Relaxed crystal structures

Dy3CuSnSe7 (P63), relaxed in r2SCAN+rVV10:
{"group": "P6_3", "cell": {"a": 10.131, "c": 6.426}, "sites": [["Dy", "6c", 0.1546, 0.3583, 0], ["Cu", "2a", 0, 0, 0.4001], ["Sn", "2b", "1/3", "2/3", 0.5712], ["Se", "2b", "1/3", "2/3", 0.1802], ["Se", "6c", 0.0779, 0.557, 0.7515], ["Se", "6c", 0.1185, 0.2646, 0.4276]]}
